Relaxed surfaces of CoFe2B2 (Cmmm)

Miller indices refer to the conventional cell with roughly a = 2.9 Å, b = 10.3 Å, c = 2.9 Å. A slab's termination, or an adsorbate's site, needn't be the most stable one. Unless it was free, the lattice is the bulk crystal's, which may come from another functional.

A (010) slab (4 B, 2 Co and 4 Fe atoms, net moment 10 μB), relaxed in RPBE with the first 5 atoms held:
10
Lattice="2.8862 0 0 0 2.9414 0 0 0 23.2038" pbc="T T F"
Fe 1.443 0 5.94
B 0 1.471 6.339
B 0 0 7.431
Fe 1.443 1.471 8.073
Co 0 0 9.592
Fe 1.443 1.471 11.139
B 0 0 11.73
B 0 1.471 12.738
Fe 1.443 0 13.418
Co 0 1.471 14.808

A (010) slab with Cl added as an adsorbate (20 B, 1 Cl, 10 Co and 20 Fe atoms, net moment 50.6 μB), relaxed in RPBE with the first 25 atoms held:
51
Lattice="-5.7723 2.9414 0 -2.8862 -5.8827 0 0 0 23.2038" pbc="T T F"
Fe -7.215 -2.941 5.94
Fe -4.329 -2.941 5.94
Fe -1.443 -2.941 5.94
Fe -4.329 0 5.94
Fe -1.443 0 5.94
B -2.886 -4.412 6.339
B -5.772 -1.471 6.339
B -2.886 -1.471 6.339
B -5.772 1.471 6.339
B -2.886 1.471 6.339
B -5.772 -2.941 7.431
B -2.886 -2.941 7.431
B -5.772 0 7.431
B -2.886 0 7.431
B 0 0 7.431
Fe -4.329 -4.412 8.073
Fe -7.215 -1.471 8.073
Fe -4.329 -1.471 8.073
Fe -1.443 -1.471 8.073
Fe -4.329 1.471 8.073
Co -5.772 -2.941 9.592
Co -2.886 -2.941 9.592
Co -5.772 0 9.592
Co -2.886 0 9.592
Co 0 0 9.592
Fe -4.329 -4.412 11.138
Fe -7.215 -1.476 11.14
Fe -4.329 -1.466 11.128
Fe -1.443 -1.475 11.128
Fe -4.329 1.476 11.14
B -8.656 -2.941 11.734
B -5.775 -2.942 11.734
B -2.883 -2.95 11.725
B -5.772 0 11.727
B -2.889 0.008 11.725
B -5.772 -1.464 12.733
B -2.886 -1.471 12.718
B -5.773 1.464 12.733
B -5.774 -4.407 12.758
B -2.884 -4.417 12.758
Fe -1.456 -2.961 13.429
Fe -7.215 -2.941 13.448
Fe -4.327 -2.914 13.377
Fe -4.317 0.019 13.429
Fe -1.445 -0.028 13.377
Co -2.886 -1.471 14.801
Co -5.745 -1.434 14.811
Co -5.8 1.434 14.811
Co -5.687 -4.414 14.867
Co -2.971 -4.41 14.867
Cl -4.329 -4.412 16.732

A (010) slab with Cl added as an adsorbate (20 B, 1 Cl, 10 Co and 20 Fe atoms, net moment 50.3 μB), relaxed in RPBE with the first 25 atoms held:
51
Lattice="-5.7723 2.9414 0 -2.8862 -5.8827 0 0 0 23.2038" pbc="T T F"
Fe -7.215 -2.941 5.94
Fe -4.329 -2.941 5.94
Fe -1.443 -2.941 5.94
Fe -4.329 0 5.94
Fe -1.443 0 5.94
B -2.886 -4.412 6.339
B -5.772 -1.471 6.339
B -2.886 -1.471 6.339
B -5.772 1.471 6.339
B -2.886 1.471 6.339
B -5.772 -2.941 7.431
B -2.886 -2.941 7.431
B -5.772 0 7.431
B -2.886 0 7.431
B 0 0 7.431
Fe -4.329 -4.412 8.073
Fe -7.215 -1.471 8.073
Fe -4.329 -1.471 8.073
Fe -1.443 -1.471 8.073
Fe -4.329 1.471 8.073
Co -5.772 -2.941 9.592
Co -2.886 -2.941 9.592
Co -5.772 0 9.592
Co -2.886 0 9.592
Co 0 0 9.592
Fe -7.221 -1.492 11.113
Fe -4.329 -1.471 11.144
Fe -1.437 -1.449 11.113
Fe -4.336 -4.411 11.156
Fe -4.323 1.469 11.156
B -5.778 -2.944 11.743
B -2.906 -2.938 11.711
B -5.753 -0.003 11.711
B -2.88 0.003 11.743
B 0 0 11.743
B -2.898 -4.405 12.749
B -5.779 -1.473 12.743
B -2.88 -1.468 12.743
B -5.76 1.464 12.749
B -2.886 1.471 12.767
Fe -1.443 -2.941 13.253
Fe -7.234 -2.948 13.437
Fe -4.349 -2.91 13.441
Fe -4.31 -0.032 13.441
Fe -1.424 0.007 13.437
Co -2.836 -4.282 14.833
Co -2.756 -1.541 14.836
Co -5.903 -1.4 14.836
Co -5.822 1.341 14.833
Co -2.886 1.471 14.813
Cl -1.443 -2.941 16.464

A (010) slab (20 B, 10 Co and 20 Fe atoms, net moment 49.9 μB), relaxed in RPBE with the first 25 atoms held:
50
Lattice="-5.7723 2.9414 0 -2.8862 -5.8827 0 0 0 23.2038" pbc="T T F"
Fe -7.215 -2.941 5.94
Fe -4.329 -2.941 5.94
Fe -1.443 -2.941 5.94
Fe -4.329 0 5.94
Fe -1.443 0 5.94
B -2.886 -4.412 6.339
B -5.772 -1.471 6.339
B -2.886 -1.471 6.339
B -5.772 1.471 6.339
B -2.886 1.471 6.339
B -5.772 -2.941 7.431
B -2.886 -2.941 7.431
B -5.772 0 7.431
B -2.886 0 7.431
B 0 0 7.431
Fe -4.329 -4.412 8.073
Fe -7.215 -1.471 8.073
Fe -4.329 -1.471 8.073
Fe -1.443 -1.471 8.073
Fe -4.329 1.471 8.073
Co -5.772 -2.941 9.592
Co -2.886 -2.941 9.592
Co -5.772 0 9.592
Co -2.886 0 9.592
Co 0 0 9.592
Fe -4.329 -4.412 11.141
Fe -7.216 -1.471 11.137
Fe -4.33 -1.472 11.139
Fe -1.442 -1.47 11.139
Fe -4.329 1.471 11.137
B -5.774 -2.941 11.732
B -2.886 -2.942 11.73
B -5.772 0 11.731
B -2.886 0 11.73
B -5.771 2.941 11.732
B -2.885 -4.413 12.739
B -5.775 -1.47 12.739
B -2.886 -1.471 12.734
B -5.77 1.47 12.739
B -2.888 1.472 12.739
Fe -7.215 -2.941 13.423
Fe -4.331 -2.937 13.416
Fe -1.444 -2.945 13.419
Fe -4.328 0.004 13.419
Fe -1.442 -0.004 13.416
Co -5.745 -4.412 14.81
Co -2.913 -4.412 14.81
Co -5.771 -1.454 14.81
Co -2.886 -1.471 14.803
Co -5.774 1.454 14.81
